Relaxed structures from a DFT study of interstitial H near the interface of SiO2 on 4H-SiC(1-100)

They can include metastable forms and reference structures, such as a clean host or a free molecule. Learned potentials proposed many of the starting structures, and made any amorphous part.

A periodic cell (C80H5O69Si112, charge -1), relaxed in r2SCAN:
266
Lattice="12.3112 0 0 0 10.0772 0 -0.1149 0.7693 25.09" pbc="T T T"
Si 7.618 5.164 0.186
Si 4.523 5.275 0.178
C 7.755 7.068 0.205
C 1.479 7.175 0.239
C 4.596 7.187 0.161
H 3.024 10.021 0.173
Si 1.469 5.284 0.31
Si 10.739 5.136 0.352
C 10.736 7.027 0.382
C 6.069 4.571 1.048
Si 6.087 2.686 1.137
Si 3.018 2.775 1.118
C 9.142 4.533 1.126
Si 3.045 7.755 1.135
Si 6.155 7.767 1.058
Si 12.284 2.642 1.157
Si 9.173 2.689 1.226
C 12.29 4.527 1.169
C 3.025 4.669 1.179
Si 9.204 7.751 1.204
Si 12.27 7.752 1.192
C 3.032 9.623 1.196
C 6.157 9.65 1.159
C 9.181 9.646 1.18
C 12.221 9.63 1.193
Si 1.487 0.186 2.042
Si 4.581 0.196 2.023
C 1.518 2.079 2.023
C 4.541 2.094 1.998
Si 7.653 0.181 2.094
Si 10.71 0.177 2.1
C 7.622 2.078 2.066
C 10.731 2.072 2.069
Si 3.031 5.24 2.946
Si 6.099 5.208 2.876
Si 9.167 5.202 2.917
Si 12.268 5.191 2.947
C 3.039 7.128 2.916
C 6.137 7.107 2.851
C 9.192 7.098 2.948
C 12.268 7.092 2.943
Si 1.499 2.696 3.813
Si 4.557 2.699 3.797
Si 7.637 2.694 3.831
Si 10.726 2.692 3.836
C 1.496 4.584 3.832
C 4.571 4.589 3.797
C 7.631 4.582 3.797
C 10.713 4.58 3.812
Si 1.494 7.737 3.822
Si 4.589 7.741 3.785
Si 7.649 7.724 3.818
Si 10.729 7.721 3.844
C 1.484 9.625 3.816
C 4.581 9.63 3.8
C 7.653 9.612 3.846
C 10.718 9.61 3.853
Si 3.032 0.173 4.699
Si 6.109 0.173 4.713
Si 9.185 0.168 4.743
Si 12.264 0.173 4.723
C 3.028 2.068 4.69
C 6.097 2.067 4.686
C 9.185 2.066 4.715
C 12.267 2.07 4.704
Si 1.484 5.214 5.61
Si 4.57 5.213 5.58
Si 7.639 5.212 5.588
Si 10.715 5.212 5.598
C 1.482 7.108 5.591
C 4.579 7.11 5.564
C 7.647 7.103 5.587
C 10.718 7.102 5.611
Si 3.023 2.692 6.468
Si 6.105 2.688 6.461
Si 9.188 2.689 6.496
Si 12.257 2.694 6.484
C 3.029 4.58 6.479
C 6.1 4.575 6.455
C 9.184 4.579 6.478
C 12.248 4.582 6.489
Si 3.029 7.728 6.467
Si 6.114 7.728 6.482
Si 9.178 7.726 6.509
Si 12.254 7.728 6.501
C 3.027 9.618 6.47
C 6.111 9.615 6.479
C 9.189 9.615 6.509
C 12.259 9.617 6.492
C 4.566 2.061 7.315
C 1.476 2.066 7.352
C 7.644 2.057 7.351
C 10.732 2.073 7.393
Si 1.486 10.248 7.373
Si 4.571 10.245 7.359
Si 7.644 10.238 7.392
Si 10.729 10.25 7.401
Si 6.095 5.208 8.233
C 3.017 7.101 8.226
C 6.116 7.098 8.242
Si 3.031 5.209 8.269
Si 9.181 5.211 8.267
Si 12.237 5.212 8.279
C 9.17 7.103 8.286
C 12.238 7.104 8.278
Si 1.466 2.685 9.128
Si 4.574 2.68 9.077
Si 7.635 2.68 9.126
C 1.465 4.574 9.14
C 4.58 4.567 9.143
C 7.63 4.57 9.084
Si 1.484 7.727 9.136
Si 4.572 7.717 9.118
C 1.477 9.617 9.146
C 4.571 9.6 9.115
Si 10.729 2.698 9.19
C 10.707 4.589 9.206
Si 7.627 7.717 9.215
Si 10.697 7.73 9.193
C 7.653 9.602 9.164
C 10.734 9.621 9.174
C 3.029 2.034 9.908
C 6.085 2.013 9.941
C 9.177 2.059 10.017
Si 3.04 10.213 10.005
Si 6.1 10.2 10.045
C -0.035 2.085 10.111
Si 9.193 10.249 10.056
Si -0.045 10.256 10.085
Si 7.625 5.205 10.839
C 4.579 7.114 10.835
Si 1.465 5.227 10.91
C 1.474 7.116 10.907
Si 4.631 5.233 10.953
Si 10.697 5.247 11.018
C 7.634 7.095 11.007
C 10.681 7.137 11.001
Si 3.023 2.693 11.607
Si 6.05 2.631 11.681
C 3.017 4.58 11.729
Si 3.084 7.688 11.721
Si 9.191 2.666 11.793
C 6.191 4.464 11.789
C 9.11 4.539 11.76
Si -0.054 7.754 11.799
C 3.049 9.561 11.779
C 6.115 9.617 11.829
C 9.206 9.675 11.835
Si -0.032 2.741 11.938
C 12.247 4.638 11.928
Si 9.138 7.796 11.908
C -0.037 9.617 11.88
Si 6.087 7.618 12.084
C 4.497 2.077 12.577
C 7.586 2.108 12.609
C 1.601 2.042 12.652
C 10.717 2.064 12.726
H 5.656 6.343 12.712
Si 1.557 10.214 12.676
Si 4.572 10.256 12.661
Si 7.645 10.327 12.7
Si 10.744 10.264 12.804
O 8.661 4.968 13.111
O 3.208 6.945 13.199
O 12.244 7.104 13.306
Si 2.982 5.345 13.424
Si 7.115 4.443 13.468
Si 0.08 5.508 13.607
O 9.038 7.604 13.562
H 10.638 2.466 13.747
O 6.46 7.901 13.763
O 7.302 2.839 13.863
O 2.125 2.507 13.956
Si 3.771 2.784 14.105
H 4.536 9.849 14.08
O 1.559 5.231 14.187
O 1.716 9.724 14.214
O 3.999 4.416 14.302
O 7.894 9.92 14.273
O 10.861 9.777 14.379
Si 7.829 8.288 14.459
O 6.634 5.146 14.812
O 11.388 5.125 14.817
O 4.244 2.128 15.484
O 2.88 7.787 15.729
Si 1.822 9.025 15.656
Si 11.282 9.446 15.911
O 7.842 7.933 16.034
O 0.312 8.524 16.002
Si 6.182 5.213 16.35
Si 11.391 4.757 16.388
O 11.06 3.179 16.515
O 5.161 6.466 16.484
O 11.69 0.716 16.684
O 2.35 10.145 16.724
Si 4.069 7.585 16.823
O 10.103 8.8 16.792
Si 4.271 2.901 16.901
O 5.57 3.838 16.961
O 3.037 3.936 17.084
O 0.527 5.008 17.119
O 10.217 5.55 17.149
O 4.695 9.086 17.106
O 7.525 5.347 17.198
Si 8.632 8.437 17.358
Si 11.787 2.087 17.455
O 1.011 2.51 17.729
Si 3.647 10.211 17.704
Si 1.613 4.011 17.818
O 4.23 1.636 17.927
Si 8.858 5.6 18.025
O 7.818 9.696 18.04
O 3.308 7.165 18.206
O 8.744 7.192 18.436
O 11.104 2.086 18.915
O 8.91 4.405 19.146
O 3.223 9.659 19.177
O 1.89 4.418 19.359
Si 3.366 8.08 19.542
Si 8.042 10.262 19.565
O 9.619 9.864 19.68
O 7.904 1.84 19.827
O 4.84 7.843 20.157
Si 8.599 3.297 20.318
O 11.722 8.207 20.341
Si 11.334 2.181 20.513
O 2.11 7.668 20.453
O 7.041 9.368 20.54
Si 1.254 4.383 20.84
Si 10.711 9.418 20.776
O 0.257 3.117 20.957
O 0.423 5.773 21.03
Si 0.639 7.381 21.05
O 11.579 0.681 21.092
O 9.966 2.842 21.066
Si 6.128 8.104 21.09
O 6.949 6.705 21.238
O 7.817 4.21 21.442
O 2.463 4.171 21.93
O 9.713 8.996 21.966
Si 7.814 5.676 22.162
O 9.256 6.447 22.349
O 0.625 7.903 22.567
O 5.497 8.333 22.557
Si 9.393 7.905 23.078
O 2.93 8.963 23.12
Si 2.743 4.513 23.486
Si 4.465 8.924 23.627
O 7.312 5.484 23.705
Si 1.399 8.789 23.653
O 0.761 10.302 23.691
O 4.95 10.494 23.74
O 4.092 5.423 23.753
O 7.633 0.892 23.858
O 10.48 0.864 23.892
O 1.45 5.419 23.897
O 8.012 8.247 23.907
H 10.678 5.494 24.03
O 10.669 8.126 24.058
Si 11.969 1.03 24.569
Si 6.159 1.113 24.558
Si 9.056 1.197 24.605
O 2.852 3.26 24.555
O 5.95 2.723 24.743
O -0.107 2.649 24.763
O 9.065 2.82 24.812

A periodic cell (C80H5O69Si112, charge +1), relaxed in r2SCAN:
266
Lattice="12.3112 0 0 0 10.0772 0 -0.1149 0.7693 25.09" pbc="T T T"
C 4.613 7.191 0.143
Si 7.628 5.166 0.185
Si 4.535 5.277 0.168
C 7.764 7.071 0.202
C 1.495 7.183 0.232
H 3.043 10.033 0.171
Si 10.755 5.145 0.346
Si 1.485 5.293 0.308
C 10.747 7.037 0.368
Si 6.167 7.773 1.049
Si 6.102 2.692 1.134
Si 3.034 2.784 1.121
C 9.159 4.543 1.128
C 6.08 4.576 1.052
Si 3.063 7.764 1.12
Si 9.191 2.699 1.225
Si 12.302 2.653 1.157
C -0.005 4.539 1.173
C 3.041 4.678 1.181
Si 9.219 7.761 1.194
Si 12.287 7.762 1.177
C 3.05 9.632 1.195
C 12.241 9.641 1.191
C 6.173 9.656 1.157
C 9.199 9.656 1.178
Si 1.505 0.197 2.037
Si 4.599 0.205 2.018
C 1.534 2.09 2.031
C 4.558 2.103 2.005
Si 7.67 0.191 2.086
Si 10.73 0.189 2.093
C 7.639 2.088 2.068
C 10.749 2.083 2.073
Si 6.115 5.219 2.872
Si 9.186 5.215 2.913
Si 12.289 5.204 2.945
Si 3.051 5.253 2.943
C 3.06 7.141 2.914
C 6.153 7.119 2.853
C 9.212 7.111 2.948
C 12.291 7.105 2.941
Si 1.519 2.71 3.814
Si 4.576 2.713 3.796
Si 7.657 2.709 3.826
Si 10.747 2.706 3.832
C 1.517 4.599 3.842
C 4.59 4.603 3.806
C 7.649 4.597 3.802
C 10.733 4.594 3.817
Si 7.668 7.738 3.808
Si 10.753 7.735 3.833
Si 1.519 7.75 3.818
Si 4.608 7.755 3.778
C 1.506 9.638 3.821
C 4.601 9.644 3.804
C 7.673 9.626 3.847
C 10.741 9.624 3.854
Si 3.053 0.188 4.695
Si 6.129 0.19 4.705
Si 9.208 0.185 4.731
Si 12.285 0.188 4.718
C 3.049 2.084 4.702
C 6.117 2.083 4.694
C 9.205 2.082 4.719
C 12.287 2.085 4.713
Si 1.51 5.23 5.613
Si 4.593 5.23 5.58
Si 7.663 5.229 5.583
Si 10.74 5.228 5.594
C 1.516 7.124 5.609
C 4.601 7.127 5.574
C 7.67 7.121 5.593
C 10.75 7.119 5.612
Si 3.046 2.709 6.47
Si 6.128 2.707 6.458
Si 9.212 2.709 6.489
Si 12.279 2.71 6.483
C 3.056 4.6 6.499
C 6.123 4.595 6.469
C 9.207 4.598 6.485
C 12.272 4.6 6.501
Si -0.027 7.747 6.499
Si 3.062 7.746 6.478
Si 6.135 7.749 6.473
Si 9.21 7.747 6.489
C -0.027 9.634 6.5
C 3.05 9.635 6.482
C 6.134 9.635 6.484
C 9.216 9.635 6.506
C 4.591 2.082 7.333
C 1.5 2.084 7.364
C 7.667 2.083 7.358
C 10.753 2.092 7.401
Si 1.509 10.267 7.371
Si 4.593 10.263 7.352
Si 7.675 10.267 7.37
Si 10.753 10.27 7.394
Si 6.127 5.227 8.234
Si 3.057 5.226 8.28
Si 9.211 5.232 8.261
Si 12.263 5.229 8.28
C -0.034 7.123 8.296
C 3.064 7.121 8.277
C 6.144 7.12 8.255
C 9.213 7.125 8.273
Si 1.487 2.702 9.128
Si 4.6 2.708 9.08
Si 7.668 2.71 9.123
C 7.659 4.598 9.104
Si 1.516 7.75 9.149
Si 4.622 7.736 9.144
C 4.599 9.619 9.13
Si 10.752 2.717 9.186
C 1.492 4.593 9.157
C 4.61 4.599 9.177
C 10.73 4.609 9.216
Si 7.679 7.752 9.154
Si 10.732 7.754 9.185
C 1.504 9.635 9.161
C 7.684 9.637 9.15
C 10.759 9.642 9.181
C 3.057 2.054 9.92
C 6.113 2.073 9.967
C 9.199 2.083 10.03
Si 3.063 10.236 10
Si 6.136 10.267 9.996
C -0.013 2.104 10.116
Si -0.024 10.277 10.083
Si 9.219 10.278 10.05
Si 7.654 5.236 10.847
Si 1.476 5.237 10.916
C 7.682 7.135 10.945
Si 4.664 5.217 10.982
Si 10.718 5.262 11.019
C 1.522 7.129 10.951
C 4.658 7.113 10.963
C 10.715 7.155 11.002
Si 3.044 2.695 11.614
Si 6.079 2.677 11.716
C 3.037 4.597 11.748
Si 3.102 7.734 11.73
Si 9.214 2.689 11.8
C 9.126 4.565 11.782
Si -0.037 7.774 11.819
Si 6.187 7.807 11.844
C 3.074 9.579 11.806
C 6.145 9.678 11.768
C 9.224 9.697 11.846
Si -0.02 2.759 11.929
C 6.211 4.551 11.867
C -0.042 4.656 11.938
Si 9.177 7.82 11.882
C -0.017 9.634 11.889
C 1.615 2.065 12.649
C 4.522 2.085 12.599
C 7.608 2.12 12.642
C 10.738 2.091 12.729
Si 1.559 10.245 12.682
Si 4.607 10.277 12.652
Si 7.657 10.332 12.684
Si 10.761 10.295 12.8
O 8.706 4.946 13.156
O 3.284 6.925 13.321
O -0.053 7.115 13.327
Si 7.165 4.45 13.531
Si 2.967 5.222 13.457
O 6.375 7.504 13.478
O 8.972 7.561 13.515
Si 0.064 5.511 13.621
H 10.667 2.484 13.753
O 2.129 2.544 13.95
O 7.309 2.838 13.896
Si 3.782 2.732 14.143
H 4.627 9.813 14.058
O 1.56 5.272 14.215
O 7.613 9.722 14.2
O 1.736 9.765 14.227
O 4.016 4.372 14.342
H 3.13 7.395 14.254
Si 7.661 8.093 14.35
O 10.838 9.812 14.368
O 11.374 5.089 14.806
O 6.653 5.135 14.867
O 4.194 2.051 15.519
O 2.891 7.827 15.598
Si 1.755 9.067 15.672
O 7.658 7.806 15.94
Si 11.195 9.398 15.898
O 0.266 8.513 15.957
O 11.021 3.081 16.445
Si 11.319 4.671 16.373
Si 6.117 5.176 16.386
O 5.075 6.437 16.425
O 9.973 8.654 16.607
O 11.549 0.603 16.794
Si 4.037 7.583 16.815
O 2.296 10.085 16.798
Si 4.188 2.857 16.932
O 5.473 3.806 16.947
O 2.942 3.876 17.074
O 0.437 4.931 17.132
O 10.103 5.438 17.085
O 4.654 9.076 17.086
O 7.403 5.293 17.297
Si 8.517 8.345 17.252
Si 11.701 2.027 17.471
O 0.941 2.424 17.706
Si 1.524 3.932 17.838
Si 3.615 10.177 17.764
O 7.78 9.637 17.947
O 4.169 1.607 17.969
Si 8.795 5.53 18.037
O 3.188 7.188 18.13
O 8.689 7.142 18.36
O 11.031 2.133 18.925
O 8.887 4.352 19.16
O 3.23 9.606 19.225
O 1.814 4.343 19.368
Si 3.325 8.009 19.543
Si 8.012 10.194 19.495
O 9.586 9.781 19.609
O 7.883 1.774 19.784
O 4.816 7.705 20.08
Si 8.555 3.233 20.328
O 11.683 8.145 20.338
O 2.071 7.588 20.434
O 6.991 9.29 20.436
Si 11.282 2.148 20.531
Si 10.666 9.365 20.738
Si 1.207 4.333 20.872
O 0.207 3.07 20.998
Si 6.094 8.035 21.032
O 11.54 10.705 21.034
O 9.906 2.775 21.101
O 0.384 5.726 21.058
Si 0.6 7.334 21.064
O 6.927 6.653 21.222
O 7.781 4.165 21.444
O 2.44 4.14 21.937
O 9.663 8.978 21.936
Si 7.796 5.638 22.161
O 9.232 6.426 22.342
O 5.449 8.325 22.477
O 0.623 7.899 22.562
Si 9.365 7.892 23.063
O 2.933 8.968 23.106
Si 2.747 4.503 23.487
Si 1.405 8.793 23.639
Si 4.473 8.922 23.597
O 4.098 5.414 23.748
O 7.307 5.468 23.711
O 0.767 10.306 23.679
O 4.982 10.481 23.724
O 7.652 0.9 23.855
O 10.498 0.873 23.885
O 1.461 5.419 23.899
O 7.986 8.241 23.896
H 10.697 5.493 24.027
O 10.645 8.127 24.039
Si 6.176 1.115 24.549
Si 11.986 1.04 24.561
Si 9.074 1.209 24.597
O 2.861 3.258 24.565
O 5.959 2.724 24.745
O -0.089 2.659 24.766
O 9.084 2.831 24.813

A periodic cell (C80H5O69Si112, charge +1), relaxed in r2SCAN:
266
Lattice="12.3112 0 0 0 10.0772 0 -0.1149 0.7693 25.09" pbc="T T T"
Si 7.63 5.169 0.186
Si 4.535 5.281 0.17
C 7.767 7.074 0.202
C 1.495 7.184 0.234
C 4.61 7.194 0.155
H 3.04 10.032 0.171
Si 10.756 5.145 0.346
Si 1.486 5.294 0.307
C 10.749 7.037 0.37
Si 6.168 7.776 1.049
Si 6.102 2.695 1.133
Si 3.033 2.785 1.118
C 9.16 4.544 1.127
C 6.082 4.579 1.052
Si 3.061 7.765 1.125
Si 9.191 2.7 1.222
Si 12.301 2.653 1.154
C -0.004 4.539 1.171
C 3.041 4.678 1.181
Si 9.22 7.762 1.193
Si 12.288 7.763 1.179
C 3.048 9.633 1.195
C 12.24 9.641 1.19
C 6.173 9.659 1.156
C 9.198 9.657 1.176
Si 1.504 0.198 2.036
Si 4.598 0.207 2.015
C 1.534 2.09 2.029
C 4.557 2.105 2.002
Si 7.67 0.193 2.083
Si 10.729 0.189 2.09
C 7.639 2.089 2.066
C 10.749 2.083 2.07
Si 6.115 5.22 2.87
Si 9.186 5.215 2.911
Si 12.288 5.203 2.943
Si 3.05 5.253 2.942
C 3.057 7.141 2.916
C 6.153 7.12 2.851
C 9.213 7.111 2.946
C 12.29 7.104 2.941
Si 1.517 2.709 3.811
Si 4.575 2.712 3.792
Si 7.656 2.708 3.823
Si 10.746 2.706 3.83
C 1.516 4.598 3.84
C 4.59 4.603 3.803
C 7.649 4.596 3.799
C 10.732 4.593 3.815
Si 1.517 7.75 3.818
Si 7.669 7.739 3.804
Si 10.752 7.735 3.831
Si 4.607 7.755 3.776
C 1.504 9.637 3.82
C 4.599 9.643 3.802
C 7.673 9.626 3.844
C 10.74 9.623 3.852
Si 3.051 0.187 4.691
Si 6.128 0.19 4.7
Si 9.207 0.184 4.727
Si 12.284 0.187 4.717
C 3.048 2.083 4.699
C 6.116 2.083 4.689
C 9.204 2.082 4.717
C 12.286 2.084 4.71
Si 1.507 5.228 5.61
Si 4.59 5.228 5.576
Si 7.662 5.227 5.579
Si 10.739 5.226 5.591
C 1.512 7.122 5.606
C 4.599 7.126 5.57
C 7.67 7.12 5.587
C 10.749 7.117 5.611
Si 3.043 2.707 6.466
Si 6.125 2.706 6.453
Si 9.211 2.707 6.487
Si 12.278 2.708 6.48
C 3.054 4.597 6.494
C 6.122 4.593 6.463
C 9.205 4.597 6.482
C 12.27 4.598 6.498
Si -0.029 7.744 6.499
Si 3.057 7.744 6.472
Si 6.135 7.747 6.461
Si 9.209 7.745 6.483
C -0.03 9.632 6.498
C 3.047 9.632 6.478
C 6.132 9.634 6.479
C 9.214 9.633 6.503
C 4.589 2.079 7.328
Si 4.589 10.263 7.345
C 1.498 2.081 7.361
C 7.664 2.081 7.355
C 10.751 2.09 7.399
Si 1.507 10.264 7.371
Si 7.672 10.266 7.363
Si 10.752 10.268 7.391
Si 6.122 5.223 8.225
C 6.144 7.117 8.24
Si 3.051 5.222 8.275
Si 9.21 5.227 8.258
Si 12.262 5.226 8.278
C -0.037 7.119 8.295
C 3.057 7.117 8.268
C 9.21 7.121 8.271
Si 1.486 2.698 9.126
Si 4.591 2.703 9.076
Si 7.665 2.707 9.119
C 7.655 4.596 9.099
Si 4.614 7.736 9.114
Si 7.675 7.751 9.134
C 4.596 9.618 9.121
C 7.68 9.634 9.146
Si 10.753 2.714 9.184
C 1.489 4.589 9.153
C 4.609 4.592 9.165
C 10.727 4.606 9.214
Si 1.513 7.744 9.157
Si 10.731 7.75 9.181
C 1.501 9.63 9.16
C 10.757 9.638 9.179
C 3.053 2.047 9.918
C 6.109 2.072 9.966
C 9.196 2.079 10.027
Si 3.058 10.228 10.006
Si 6.128 10.27 9.981
Si 9.219 10.275 10.042
C -0.015 2.1 10.114
Si -0.024 10.274 10.085
Si 7.647 5.222 10.843
Si 1.48 5.232 10.918
C 4.652 7.109 10.911
C 7.676 7.131 10.947
Si 4.644 5.207 10.97
Si 10.721 5.255 11.018
C 1.52 7.124 10.951
C 10.707 7.151 10.999
Si 3.033 2.697 11.613
Si 6.064 2.677 11.715
C 3.034 4.587 11.745
Si 6.152 7.826 11.715
Si 9.214 2.685 11.795
C 9.123 4.562 11.777
Si 3.109 7.699 11.78
Si -0.035 7.768 11.819
C 3.074 9.567 11.8
C 6.138 9.671 11.769
C 9.22 9.692 11.844
Si -0.017 2.755 11.931
C 6.206 4.553 11.866
C -0.046 4.651 11.935
Si 9.176 7.823 11.862
C -0.021 9.629 11.889
C 4.515 2.087 12.598
C 7.602 2.116 12.634
C 1.611 2.052 12.655
C 10.733 2.088 12.726
Si 1.564 10.225 12.695
Si 4.581 10.281 12.655
Si 7.655 10.334 12.662
Si 10.765 10.293 12.8
O 8.702 4.939 13.154
O 3.381 6.915 13.239
O 12.219 7.112 13.322
Si 2.996 5.326 13.447
Si 7.167 4.429 13.525
O 6.336 7.503 13.526
O 8.92 7.55 13.503
Si 0.076 5.514 13.62
H 10.664 2.482 13.75
O 7.31 2.823 13.899
O 2.122 2.534 13.954
H 5.579 7.127 14.012
Si 3.766 2.772 14.134
H 4.635 9.807 14.057
O 1.571 5.288 14.187
O 1.723 9.72 14.225
O 7.592 9.734 14.192
O 4.013 4.402 14.324
Si 7.739 8.146 14.423
O 10.794 9.805 14.369
O 11.383 5.09 14.806
O 6.642 5.155 14.843
O 4.211 2.079 15.496
O 2.788 7.751 15.742
Si 1.753 9.01 15.675
Si 11.184 9.415 15.903
O 7.652 7.831 15.98
O 0.231 8.522 15.965
Si 11.327 4.69 16.376
Si 6.106 5.178 16.379
O 5.082 6.454 16.361
O 11.007 3.105 16.462
O 9.949 8.676 16.613
O 11.512 0.628 16.79
Si 3.984 7.543 16.832
O 2.278 10.109 16.755
Si 4.19 2.85 16.924
O 5.476 3.811 16.952
O 2.948 3.872 17.074
O 0.443 4.942 17.137
O 10.109 5.466 17.084
O 4.624 9.043 17.079
O 7.414 5.311 17.263
Si 8.524 8.364 17.309
Si 11.694 2.044 17.475
O 0.935 2.434 17.703
Si 3.586 10.161 17.728
Si 1.529 3.938 17.835
O 4.169 1.586 17.942
Si 8.797 5.533 18.03
O 7.768 9.646 17.988
O 3.292 7.088 18.22
O 8.685 7.141 18.385
O 11.034 2.143 18.935
O 8.88 4.354 19.148
O 3.19 9.585 19.188
O 1.82 4.343 19.366
Si 8.024 10.212 19.531
Si 3.348 8.008 19.567
O 9.599 9.789 19.614
O 7.894 1.789 19.803
O 4.832 7.781 20.148
Si 8.566 3.248 20.335
O 11.702 8.158 20.335
Si 11.292 2.162 20.538
O 2.092 7.592 20.461
O 7.023 9.319 20.494
Si 10.684 9.374 20.742
Si 1.217 4.342 20.87
O 0.218 3.078 21.007
O 11.546 10.719 21.044
O 9.919 2.798 21.107
O 0.39 5.733 21.054
Si 0.614 7.34 21.066
Si 6.12 8.066 21.082
O 6.945 6.674 21.234
O 7.79 4.181 21.444
O 2.45 4.151 21.934
O 9.682 8.979 21.938
Si 7.809 5.65 22.166
O 9.249 6.428 22.349
O 5.496 8.329 22.541
O 0.62 7.901 22.567
Si 9.383 7.896 23.067
O 2.939 8.961 23.107
Si 2.751 4.509 23.485
Si 1.408 8.793 23.64
Si 4.474 8.928 23.615
O 7.314 5.472 23.713
O 0.773 10.307 23.681
O 4.967 10.494 23.734
O 4.101 5.421 23.75
O 7.649 0.901 23.853
O 10.497 0.873 23.884
O 1.463 5.422 23.898
O 8.006 8.246 23.901
H 10.699 5.494 24.027
O 10.661 8.132 24.043
Si 6.173 1.12 24.549
Si 11.986 1.04 24.559
Si 9.073 1.208 24.595
O 2.864 3.262 24.562
O 5.962 2.729 24.744
O -0.089 2.659 24.764
O 9.083 2.831 24.811
